Relaxed structures from a DFT study of the bcc Mo(110) / 7.2 N atoms per nm² / hcp Ru(0001) junction

They can include metastable forms and reference structures, such as a clean host or a free molecule. Learned potentials proposed many of the starting structures, and made any amorphous part.

The stack (Mo71N7Ru75), relaxed in r2SCAN under constraints:
153
Lattice="8.1495 0 0 1.434 11.8578 0 0 0 34" pbc="T T F"
Mo 1.506 0.423 6.5
Mo 4.519 1.27 6.5
Mo 7.532 2.117 6.5
Mo 2.396 2.964 6.5
Mo 5.409 3.811 6.5
Mo 8.422 4.658 6.5
Mo 3.285 5.505 6.5
Mo 6.298 6.352 6.5
Mo 1.162 7.199 6.5
Mo 4.175 8.046 6.5
Mo 7.188 8.893 6.5
Mo 2.051 9.74 6.5
Mo 5.064 10.587 6.5
Mo 8.077 11.434 6.5
Mo 0 0 8.745
Mo 3.013 0.847 8.745
Mo 6.026 1.694 8.745
Mo 0.889 2.541 8.745
Mo 3.902 3.388 8.745
Mo 6.915 4.235 8.745
Mo 1.779 5.082 8.745
Mo 4.792 5.929 8.745
Mo 7.805 6.776 8.745
Mo 2.668 7.623 8.745
Mo 5.681 8.47 8.745
Mo 8.694 9.317 8.745
Mo 3.558 10.164 8.745
Mo 6.571 11.011 8.745
Mo 1.505 0.433 11.007
Mo 4.518 1.248 10.95
Mo 7.52 2.11 10.968
Mo 2.409 2.959 10.985
Mo 5.426 3.822 10.972
Mo 8.417 4.671 11.005
Mo 3.28 5.534 10.963
Mo 6.299 6.368 11.015
Mo 1.15 7.217 11.012
Mo 4.161 8.079 10.97
Mo 7.183 8.897 11.021
Mo 2.042 9.75 10.989
Mo 5.059 10.6 10.984
Mo 8.078 11.437 11.002
Mo 4.018 3.367 13.107
Mo 0.799 2.52 13.182
Mo 6.923 4.262 13.223
Mo 1.805 5.073 13.168
Mo 4.776 6.079 13.207
Mo 2.613 7.706 13.227
Mo 3.535 10.209 13.247
Mo 1.438 11.81 13.245
Mo 3.045 0.835 13.296
Mo 5.979 1.647 13.256
Mo 5.631 8.59 13.27
Mo 8.658 9.392 13.3
Mo 6.547 11.024 13.287
Mo 7.748 6.902 13.358
N 6.285 5.738 14.497
N 7.547 1.596 14.579
N 0.505 4.095 14.566
N 1.682 6.544 14.62
N 2.013 1.773 14.748
N 3.216 4.26 14.682
Mo 2.062 9.746 15.661
Mo 7.4 9.74 15.74
Mo 4.767 9.773 15.681
Mo 6.13 7.306 15.796
Mo 4.697 0.253 15.858
Mo 6.054 2.567 15.871
Mo 4.726 4.958 15.861
Mo 3.278 7.319 15.859
Mo 1.986 0.146 15.965
Mo 7.381 0.121 15.978
Mo 0.614 2.531 16.033
Mo 3.377 2.599 15.963
Mo 7.393 4.923 16.048
Mo 1.907 4.996 16.012
Mo 8.718 7.492 15.992
N 4.744 8.185 16.985
Ru 1.991 1.796 18.135
Ru 4.727 1.797 18.099
Ru 7.4 1.795 18.125
Ru 3.359 4.197 18.116
Ru 6.064 4.154 18.112
Ru 4.729 6.439 18.1
Ru 7.462 6.549 18.137
Ru 2.005 6.559 18.129
Ru 3.279 9 18.084
Ru 6.219 8.989 18.108
Ru 8.84 8.974 18.116
Ru 2.049 11.283 18.102
Ru 4.783 11.324 18.1
Ru 7.449 11.287 18.111
Ru 0.637 4.153 18.178
Ru 4.748 9.722 20.245
Ru 1.971 0.23 20.268
Ru 4.679 0.238 20.278
Ru 7.399 0.224 20.269
Ru 0.624 2.59 20.281
Ru 3.347 2.6 20.267
Ru 6.056 2.599 20.285
Ru 1.998 4.982 20.279
Ru 4.715 4.978 20.26
Ru 7.431 4.974 20.28
Ru 3.377 7.355 20.265
Ru 6.082 7.353 20.254
Ru 8.803 7.351 20.258
Ru 2.032 9.718 20.26
Ru 7.469 9.719 20.251
Ru 1.981 1.807 22.388
Ru 4.694 1.803 22.387
Ru 7.411 1.807 22.391
Ru 0.636 4.183 22.392
Ru 3.352 4.181 22.392
Ru 6.066 4.183 22.393
Ru 2.009 6.559 22.38
Ru 4.724 6.551 22.381
Ru 7.439 6.558 22.382
Ru 3.382 8.929 22.377
Ru 6.103 8.929 22.377
Ru 8.816 8.926 22.393
Ru 2.041 11.296 22.389
Ru 4.76 11.293 22.378
Ru 7.471 11.295 22.39
Ru 1.965 0.232 24.498
Ru 4.681 0.232 24.498
Ru 7.398 0.232 24.498
Ru 0.622 2.604 24.498
Ru 3.338 2.604 24.498
Ru 6.055 2.604 24.498
Ru 1.995 4.975 24.498
Ru 4.712 4.975 24.498
Ru 7.428 4.975 24.498
Ru 3.368 7.347 24.498
Ru 6.085 7.347 24.498
Ru 8.801 7.347 24.498
Ru 2.025 9.718 24.498
Ru 4.742 9.718 24.498
Ru 7.458 9.718 24.498
Ru 1.977 1.81 26.62
Ru 4.694 1.81 26.62
Ru 7.41 1.81 26.62
Ru 0.634 4.182 26.62
Ru 3.351 4.182 26.62
Ru 6.067 4.182 26.62
Ru 2.007 6.553 26.62
Ru 4.724 6.553 26.62
Ru 7.44 6.553 26.62
Ru 3.381 8.925 26.62
Ru 6.097 8.925 26.62
Ru 8.814 8.925 26.62
Ru 2.038 11.296 26.62
Ru 4.754 11.296 26.62
Ru 7.471 11.296 26.62

The stack (Mo70N7Ru75), relaxed in r2SCAN under constraints:
152
Lattice="8.1495 0 0 1.434 11.8578 0 0 0 34" pbc="T T F"
Mo 1.506 0.423 6.5
Mo 4.519 1.27 6.5
Mo 7.532 2.117 6.5
Mo 2.396 2.964 6.5
Mo 5.409 3.811 6.5
Mo 8.422 4.658 6.5
Mo 3.285 5.505 6.5
Mo 6.298 6.352 6.5
Mo 1.162 7.199 6.5
Mo 4.175 8.046 6.5
Mo 7.188 8.893 6.5
Mo 2.051 9.74 6.5
Mo 5.064 10.587 6.5
Mo 8.077 11.434 6.5
Mo 0 0 8.745
Mo 3.013 0.847 8.745
Mo 6.026 1.694 8.745
Mo 0.889 2.541 8.745
Mo 3.902 3.388 8.745
Mo 6.915 4.235 8.745
Mo 1.779 5.082 8.745
Mo 4.792 5.929 8.745
Mo 7.805 6.776 8.745
Mo 2.668 7.623 8.745
Mo 5.681 8.47 8.745
Mo 8.694 9.317 8.745
Mo 3.558 10.164 8.745
Mo 6.571 11.011 8.745
Mo 1.503 0.441 10.983
Mo 4.518 1.257 10.951
Mo 7.517 2.114 10.962
Mo 2.41 2.967 10.989
Mo 5.425 3.827 10.971
Mo 8.423 4.665 11.021
Mo 3.285 5.525 10.979
Mo 6.305 6.359 11.03
Mo 1.144 7.202 10.996
Mo 4.163 8.068 10.978
Mo 7.177 8.894 11.014
Mo 2.05 9.735 10.988
Mo 5.063 10.597 10.981
Mo 8.078 11.435 10.992
Mo 6.003 1.643 13.222
Mo 0.803 2.503 13.166
Mo 4.056 3.386 13.157
Mo 1.804 5.061 13.202
Mo 4.864 6.011 13.212
Mo 2.599 7.651 13.213
Mo 3.543 10.303 13.197
Mo 1.447 11.792 13.241
Mo 3.055 0.872 13.275
Mo 6.955 4.261 13.31
Mo 5.619 8.567 13.323
Mo 8.656 9.37 13.251
Mo 6.557 11.009 13.285
Mo 7.705 6.909 13.358
N 0.491 4.058 14.524
N 7.533 1.572 14.565
N 6.405 5.678 14.585
N 3.682 8.775 14.567
N 1.979 1.762 14.743
N 1.809 6.502 14.722
N 3.194 4.209 14.75
Mo 4.852 4.82 15.748
Mo 7.432 9.614 15.701
Mo 2.087 9.68 15.664
Mo 4.688 0.195 15.791
Mo 1.986 0.091 15.885
Mo 7.371 0.068 15.933
Mo 6.047 2.535 15.861
Mo 3.48 7.204 15.918
Mo 6.18 7.152 15.885
Mo 4.888 9.635 15.942
Mo 3.356 2.523 15.967
Mo 0.575 2.556 16.003
Mo 1.846 4.915 16.047
Mo 8.751 7.443 16.002
Ru 4.805 6.424 18.035
Ru 3.425 8.821 18.037
Ru 2.083 11.175 18.043
Ru 2.002 1.7 18.073
Ru 4.76 1.698 18.053
Ru 7.437 1.71 18.098
Ru 3.413 4.118 18.063
Ru 6.144 4.085 18.088
Ru 7.511 6.401 18.063
Ru 2.077 6.481 18.125
Ru 6.184 8.823 18.073
Ru 8.889 8.896 18.062
Ru 4.807 11.218 18.063
Ru 7.486 11.19 18.06
Ru 0.65 4.082 18.167
Ru 2.005 0.133 20.221
Ru 4.726 0.141 20.223
Ru 7.442 0.122 20.214
Ru 0.674 2.5 20.242
Ru 3.385 2.51 20.202
Ru 6.094 2.517 20.22
Ru 2.05 4.872 20.227
Ru 4.77 4.868 20.214
Ru 6.147 7.245 20.198
Ru 3.441 7.257 20.214
Ru 8.839 7.268 20.207
Ru 2.085 9.624 20.222
Ru 4.796 9.618 20.196
Ru 7.514 9.623 20.204
Ru 7.469 4.881 20.253
Ru 2.03 1.711 22.341
Ru 4.741 1.708 22.335
Ru 7.452 1.706 22.331
Ru 0.684 4.086 22.346
Ru 3.404 4.087 22.341
Ru 2.058 6.462 22.327
Ru 4.776 6.459 22.324
Ru 7.494 6.462 22.342
Ru 3.434 8.828 22.334
Ru 6.148 8.827 22.335
Ru 8.865 8.832 22.335
Ru 2.089 11.203 22.336
Ru 4.806 11.196 22.332
Ru 7.517 11.2 22.337
Ru 6.113 4.082 22.352
Ru 2.013 0.134 24.449
Ru 4.73 0.134 24.449
Ru 7.446 0.134 24.449
Ru 0.67 2.506 24.449
Ru 3.387 2.506 24.449
Ru 6.103 2.506 24.449
Ru 2.044 4.878 24.449
Ru 4.76 4.878 24.449
Ru 7.477 4.878 24.449
Ru 3.417 7.249 24.449
Ru 6.134 7.249 24.449
Ru 8.85 7.249 24.449
Ru 2.074 9.621 24.449
Ru 4.791 9.621 24.449
Ru 7.507 9.621 24.449
Ru 2.026 1.713 26.57
Ru 4.742 1.713 26.57
Ru 7.459 1.713 26.57
Ru 0.683 4.084 26.57
Ru 3.399 4.084 26.57
Ru 6.116 4.084 26.57
Ru 2.056 6.456 26.57
Ru 4.773 6.456 26.57
Ru 7.489 6.456 26.57
Ru 3.43 8.827 26.57
Ru 6.146 8.827 26.57
Ru 8.863 8.827 26.57
Ru 2.087 11.199 26.57
Ru 4.803 11.199 26.57
Ru 7.52 11.199 26.57

The stack (Mo69N7Ru75), relaxed in r2SCAN under constraints:
151
Lattice="8.1495 0 0 1.434 11.8578 0 0 0 34" pbc="T T F"
Mo 1.506 0.423 6.5
Mo 4.519 1.27 6.5
Mo 7.532 2.117 6.5
Mo 2.396 2.964 6.5
Mo 5.409 3.811 6.5
Mo 8.422 4.658 6.5
Mo 3.285 5.505 6.5
Mo 6.298 6.352 6.5
Mo 1.162 7.199 6.5
Mo 4.175 8.046 6.5
Mo 7.188 8.893 6.5
Mo 2.051 9.74 6.5
Mo 5.064 10.587 6.5
Mo 8.077 11.434 6.5
Mo 0 0 8.745
Mo 3.013 0.847 8.745
Mo 6.026 1.694 8.745
Mo 0.889 2.541 8.745
Mo 3.902 3.388 8.745
Mo 6.915 4.235 8.745
Mo 1.779 5.082 8.745
Mo 4.792 5.929 8.745
Mo 7.805 6.776 8.745
Mo 2.668 7.623 8.745
Mo 5.681 8.47 8.745
Mo 8.694 9.317 8.745
Mo 3.558 10.164 8.745
Mo 6.571 11.011 8.745
Mo 4.172 8.043 10.935
Mo 1.538 0.408 10.96
Mo 4.521 1.286 11.019
Mo 7.504 2.135 10.989
Mo 2.377 2.973 10.984
Mo 5.397 3.813 11.016
Mo 8.396 4.668 11.027
Mo 3.259 5.511 10.996
Mo 6.292 6.338 10.995
Mo 1.156 7.204 11.02
Mo 7.214 8.87 10.973
Mo 2.079 9.73 10.977
Mo 5.087 10.603 10.971
Mo 8.094 11.43 10.991
Mo 0.052 0.013 13.131
Mo 0.896 2.434 13.122
Mo 3.669 10.109 13.143
Mo 3.857 3.445 13.242
Mo 4.703 6.034 13.169
Mo 5.7 8.487 13.166
Mo 6.622 10.935 13.159
Mo 3.002 0.892 13.303
Mo 6.006 1.599 13.322
Mo 1.69 5.094 13.297
Mo 7.755 6.848 13.33
Mo 2.698 7.624 13.254
Mo 8.789 9.374 13.29
Mo 6.776 4.218 13.413
N 8.587 3.77 14.554
N 5.003 4.618 14.661
N 3.988 11.376 14.765
N 7.698 7.079 15.331
N 8.957 9.484 15.314
N 5.787 1.25 15.357
Mo 8.396 11.474 15.512
Mo 4.347 7.958 15.571
Mo 6.978 9.039 15.614
Mo 7.392 2.523 15.706
Mo 4.747 2.876 15.74
Mo 2.074 2.981 15.667
Mo 3.201 5.411 15.653
Mo 6.017 6.01 15.744
Mo 1.487 7.559 15.707
Mo 2.716 9.947 15.72
Mo 1.239 0.669 15.791
Mo 5.661 11.793 15.779
Mo 8.479 5.219 15.9
N 5.189 9.666 16.367
Ru 0.445 3.668 17.94
Ru 3.181 3.735 17.91
Ru 5.885 3.745 17.903
Ru 1.781 6.081 17.928
Ru 4.48 6.122 17.91
Ru 3.02 8.44 17.913
Ru 5.829 8.431 17.93
Ru 4.473 10.843 17.919
Ru 7.267 10.866 17.933
Ru 4.443 1.305 18.034
Ru 7.214 1.282 18.003
Ru 8.505 8.479 18.048
Ru 1.753 10.877 18.016
Ru 1.796 1.39 18.068
Ru 7.165 6.082 18.094
Ru 3.105 0.541 20.117
Ru 0.391 0.569 20.117
Ru 5.809 0.552 20.1
Ru 7.192 2.918 20.075
Ru 1.791 2.963 20.107
Ru 4.496 2.951 20.083
Ru 3.133 5.297 20.1
Ru 5.832 5.288 20.102
Ru 8.574 5.28 20.115
Ru 1.769 7.656 20.1
Ru 4.471 7.673 20.091
Ru 7.196 7.683 20.105
Ru 3.142 10.022 20.09
Ru 5.854 10.032 20.09
Ru 8.579 10.039 20.102
Ru 1.751 1.354 22.225
Ru 4.468 1.355 22.226
Ru 7.179 1.353 22.217
Ru 3.131 3.727 22.219
Ru 5.842 3.718 22.22
Ru 8.552 3.714 22.216
Ru 1.774 6.09 22.218
Ru 4.485 6.094 22.212
Ru 7.205 6.088 22.223
Ru 3.136 8.462 22.216
Ru 5.851 8.461 22.212
Ru 8.578 8.463 22.232
Ru 1.808 10.83 22.208
Ru 4.514 10.823 22.215
Ru 7.233 10.833 22.204
Ru 0.385 0.555 24.333
Ru 3.101 0.555 24.333
Ru 5.818 0.555 24.333
Ru 1.758 2.927 24.333
Ru 4.475 2.927 24.333
Ru 7.191 2.927 24.333
Ru 3.131 5.298 24.333
Ru 5.848 5.298 24.333
Ru 8.564 5.298 24.333
Ru 1.788 7.67 24.333
Ru 4.505 7.67 24.333
Ru 7.221 7.67 24.333
Ru 3.162 10.041 24.333
Ru 5.878 10.041 24.333
Ru 8.595 10.041 24.333
Ru 1.746 1.349 26.454
Ru 4.462 1.349 26.454
Ru 7.179 1.349 26.454
Ru 3.119 3.72 26.454
Ru 5.836 3.72 26.454
Ru 8.552 3.72 26.454
Ru 1.776 6.092 26.454
Ru 4.492 6.092 26.454
Ru 7.209 6.092 26.454
Ru 3.149 8.463 26.454
Ru 5.866 8.463 26.454
Ru 8.582 8.463 26.454
Ru 1.806 10.835 26.454
Ru 4.523 10.835 26.454
Ru 7.239 10.835 26.454

The stack (Mo69N7Ru75), relaxed in r2SCAN under constraints:
151
Lattice="8.1495 0 0 1.434 11.8578 0 0 0 34" pbc="T T F"
Mo 1.506 0.423 6.5
Mo 4.519 1.27 6.5
Mo 7.532 2.117 6.5
Mo 2.396 2.964 6.5
Mo 5.409 3.811 6.5
Mo 8.422 4.658 6.5
Mo 3.285 5.505 6.5
Mo 6.298 6.352 6.5
Mo 1.162 7.199 6.5
Mo 4.175 8.046 6.5
Mo 7.188 8.893 6.5
Mo 2.051 9.74 6.5
Mo 5.064 10.587 6.5
Mo 8.077 11.434 6.5
Mo 0 0 8.745
Mo 3.013 0.847 8.745
Mo 6.026 1.694 8.745
Mo 0.889 2.541 8.745
Mo 3.902 3.388 8.745
Mo 6.915 4.235 8.745
Mo 1.779 5.082 8.745
Mo 4.792 5.929 8.745
Mo 7.805 6.776 8.745
Mo 2.668 7.623 8.745
Mo 5.681 8.47 8.745
Mo 8.694 9.317 8.745
Mo 3.558 10.164 8.745
Mo 6.571 11.011 8.745
Mo 1.514 0.417 10.967
Mo 4.536 1.256 11.013
Mo 7.534 2.107 10.995
Mo 2.41 2.967 10.984
Mo 5.43 3.814 10.973
Mo 8.425 4.656 11.014
Mo 3.259 5.538 10.972
Mo 6.304 6.34 10.979
Mo 1.157 7.169 11.01
Mo 4.155 8.062 11.009
Mo 7.165 8.884 10.993
Mo 2.06 9.706 10.973
Mo 5.063 10.582 11.001
Mo 8.064 11.454 10.971
Mo 3.914 3.485 13.096
Mo 8.672 9.348 13.092
Mo 3.043 0.844 13.249
Mo 0.875 2.46 13.182
Mo 4.781 6.01 13.152
Mo 5.692 8.408 13.239
Mo 3.512 10.204 13.211
Mo 1.466 11.747 13.179
Mo 6.898 4.201 13.264
Mo 1.746 4.978 13.347
Mo 7.819 6.773 13.314
Mo 6.587 10.924 13.336
Mo 6.029 1.63 13.363
Mo 2.662 7.547 13.378
N 4.258 2.068 14.484
N 5.311 4.607 14.534
N 7.946 1.375 14.636
N 8.99 8.03 14.648
N 3.421 8.829 14.764
N 1.591 4.594 15.356
N 6.63 10.774 15.359
Mo 2.629 2.861 15.604
Mo 3.626 5.252 15.613
Mo 7.417 8.96 15.635
Mo 1.365 0.444 15.677
Mo 8.155 3.119 15.74
Mo 6.608 5.804 15.681
Mo 1.889 9.675 15.73
Mo 4.741 10.083 15.726
Mo 6.787 0.158 15.786
Mo 1.066 6.435 15.83
Mo 4.232 0.631 15.922
Mo 5.499 3.082 15.866
Mo 4.66 7.553 15.854
Ru 2.652 1.348 17.893
Ru 8.088 1.337 17.875
Ru 3.979 3.745 17.942
Ru 1.28 8.395 17.944
Ru 2.759 10.823 17.903
Ru 5.404 1.322 18.019
Ru 1.307 3.718 17.993
Ru 6.756 3.772 17.979
Ru 2.661 6.144 18.014
Ru 5.329 6.058 18.015
Ru 8.069 6.124 18.048
Ru 6.691 8.448 17.975
Ru 8.15 10.747 18.018
Ru 3.994 8.51 18.066
Ru 5.413 10.854 18.119
Ru 6.742 0.536 20.096
Ru 1.274 0.561 20.079
Ru 3.994 0.583 20.133
Ru 2.645 2.914 20.093
Ru 5.372 2.94 20.11
Ru 8.086 2.917 20.076
Ru 1.287 5.298 20.112
Ru 3.997 5.277 20.129
Ru 6.71 5.298 20.141
Ru 2.646 7.68 20.12
Ru 5.361 7.652 20.127
Ru 8.078 7.679 20.117
Ru 1.346 10.038 20.108
Ru 6.773 10.025 20.123
Ru 4.044 10.069 20.163
Ru 2.628 1.354 22.232
Ru 5.363 1.352 22.23
Ru 8.069 1.353 22.227
Ru 1.287 3.718 22.235
Ru 3.998 3.711 22.231
Ru 6.728 3.716 22.229
Ru 2.654 6.095 22.227
Ru 5.366 6.086 22.243
Ru 8.089 6.091 22.233
Ru 1.309 8.466 22.226
Ru 4.026 8.467 22.243
Ru 6.74 8.461 22.237
Ru 2.688 10.847 22.235
Ru 8.132 10.836 22.237
Ru 5.417 10.841 22.253
Ru 1.27 0.557 24.352
Ru 3.986 0.557 24.352
Ru 6.703 0.557 24.352
Ru 2.643 2.929 24.352
Ru 5.36 2.929 24.352
Ru 8.076 2.929 24.352
Ru 1.3 5.301 24.352
Ru 4.017 5.301 24.352
Ru 6.733 5.301 24.352
Ru 2.674 7.672 24.352
Ru 5.39 7.672 24.352
Ru 8.107 7.672 24.352
Ru 1.33 10.044 24.352
Ru 4.047 10.044 24.352
Ru 6.763 10.044 24.352
Ru 2.631 1.351 26.473
Ru 5.347 1.351 26.473
Ru 8.064 1.351 26.473
Ru 1.288 3.722 26.473
Ru 4.004 3.722 26.473
Ru 6.721 3.722 26.473
Ru 2.661 6.094 26.473
Ru 5.378 6.094 26.473
Ru 8.094 6.094 26.473
Ru 1.318 8.466 26.473
Ru 4.035 8.466 26.473
Ru 6.751 8.466 26.473
Ru 2.691 10.837 26.473
Ru 5.408 10.837 26.473
Ru 8.124 10.837 26.473

The stack (Mo70N7Ru75), relaxed in r2SCAN under constraints:
152
Lattice="8.1495 0 0 1.434 11.8578 0 0 0 34" pbc="T T F"
Mo 1.506 0.423 6.5
Mo 4.519 1.27 6.5
Mo 7.532 2.117 6.5
Mo 2.396 2.964 6.5
Mo 5.409 3.811 6.5
Mo 8.422 4.658 6.5
Mo 3.285 5.505 6.5
Mo 6.298 6.352 6.5
Mo 1.162 7.199 6.5
Mo 4.175 8.046 6.5
Mo 7.188 8.893 6.5
Mo 2.051 9.74 6.5
Mo 5.064 10.587 6.5
Mo 8.077 11.434 6.5
Mo 0 0 8.745
Mo 3.013 0.847 8.745
Mo 6.026 1.694 8.745
Mo 0.889 2.541 8.745
Mo 3.902 3.388 8.745
Mo 6.915 4.235 8.745
Mo 1.779 5.082 8.745
Mo 4.792 5.929 8.745
Mo 7.805 6.776 8.745
Mo 2.668 7.623 8.745
Mo 5.681 8.47 8.745
Mo 8.694 9.317 8.745
Mo 3.558 10.164 8.745
Mo 6.571 11.011 8.745
Mo 1.503 0.425 10.988
Mo 4.521 1.253 10.989
Mo 7.527 2.129 10.982
Mo 2.395 2.951 11.025
Mo 5.397 3.779 10.984
Mo 8.431 4.65 11.003
Mo 3.293 5.51 10.993
Mo 6.287 6.345 10.964
Mo 1.154 7.188 10.997
Mo 4.2 8.045 10.973
Mo 7.199 8.887 10.976
Mo 2.061 9.732 11.008
Mo 5.069 10.577 10.992
Mo 8.079 11.439 10.974
Mo 8.122 0.067 13.131
Mo 6.933 4.275 13.132
Mo 3.85 3.392 13.212
Mo 2.731 7.557 13.155
Mo 5.704 8.366 13.235
Mo 6.609 10.897 13.203
Mo 3.004 0.853 13.264
Mo 1.823 5.006 13.317
Mo 4.81 5.821 13.279
Mo 7.798 6.83 13.287
Mo 8.733 9.329 13.276
Mo 3.61 10.257 13.334
Mo 5.947 1.615 13.36
Mo 0.885 2.468 13.387
N 7.117 2.827 14.501
N 1.819 10.511 14.5
N 4.328 1.839 14.629
N 8.184 5.213 14.589
N 4.265 7.501 14.567
N 1.228 7.696 14.585
N 5.394 9.993 14.579
Mo 8.287 11.452 15.699
Mo 5.699 11.741 15.714
Mo 6.91 9.166 15.844
Mo 2.91 11.7 15.781
Mo 2.75 2.109 15.876
Mo 1.423 4.32 15.928
Mo 4.167 4.362 15.861
Mo 2.806 6.719 15.852
Mo 8.023 1.94 16.009
Mo 6.776 4.356 15.967
Mo 5.562 6.759 15.955
Mo 8.215 6.751 16.039
Mo 1.459 9.174 16.034
Mo 4.175 9.175 15.972
Ru 2.802 0.471 18.037
Ru 5.533 0.477 18.047
Ru 2.805 5.184 18.025
Ru 5.575 9.972 18.02
Ru 0.055 0.406 18.112
Ru 1.428 2.808 18.106
Ru 4.184 2.828 18.063
Ru 6.853 2.82 18.136
Ru 5.503 5.186 18.121
Ru 8.233 5.181 18.112
Ru 1.473 7.544 18.126
Ru 4.173 7.549 18.06
Ru 6.878 7.597 18.091
Ru 2.86 9.971 18.091
Ru 8.253 9.955 18.059
Ru 2.799 2.032 20.197
Ru 5.498 2.015 20.228
Ru 8.219 2.021 20.236
Ru 1.45 4.396 20.229
Ru 4.146 4.385 20.223
Ru 6.875 4.397 20.236
Ru 2.828 6.76 20.232
Ru 5.536 6.78 20.24
Ru 8.248 6.774 20.233
Ru 1.474 9.145 20.224
Ru 4.2 9.143 20.212
Ru 6.907 9.153 20.234
Ru 2.866 11.527 20.22
Ru 5.587 11.52 20.193
Ru 8.274 11.517 20.227
Ru 0.063 0.443 22.342
Ru 2.78 0.448 22.329
Ru 5.491 0.447 22.343
Ru 1.437 2.818 22.345
Ru 4.149 2.819 22.344
Ru 6.863 2.819 22.342
Ru 2.805 5.191 22.344
Ru 5.518 5.194 22.345
Ru 8.238 5.19 22.349
Ru 1.467 7.567 22.348
Ru 4.177 7.568 22.343
Ru 2.839 9.938 22.331
Ru 5.552 9.944 22.335
Ru 8.271 9.937 22.342
Ru 6.893 7.569 22.35
Ru 2.789 2.028 24.455
Ru 5.506 2.028 24.455
Ru 8.222 2.028 24.455
Ru 1.446 4.4 24.455
Ru 4.163 4.4 24.455
Ru 6.879 4.4 24.455
Ru 2.82 6.772 24.455
Ru 5.536 6.772 24.455
Ru 8.253 6.772 24.455
Ru 1.477 9.143 24.455
Ru 4.193 9.143 24.455
Ru 6.91 9.143 24.455
Ru 2.85 11.515 24.455
Ru 5.566 11.515 24.455
Ru 8.283 11.515 24.455
Ru 0.06 0.45 26.576
Ru 2.777 0.45 26.576
Ru 5.493 0.45 26.576
Ru 1.434 2.822 26.576
Ru 4.15 2.822 26.576
Ru 6.867 2.822 26.576
Ru 2.807 5.193 26.576
Ru 5.524 5.193 26.576
Ru 8.24 5.193 26.576
Ru 1.464 7.565 26.576
Ru 4.181 7.565 26.576
Ru 6.897 7.565 26.576
Ru 2.837 9.937 26.576
Ru 5.554 9.937 26.576
Ru 8.27 9.937 26.576
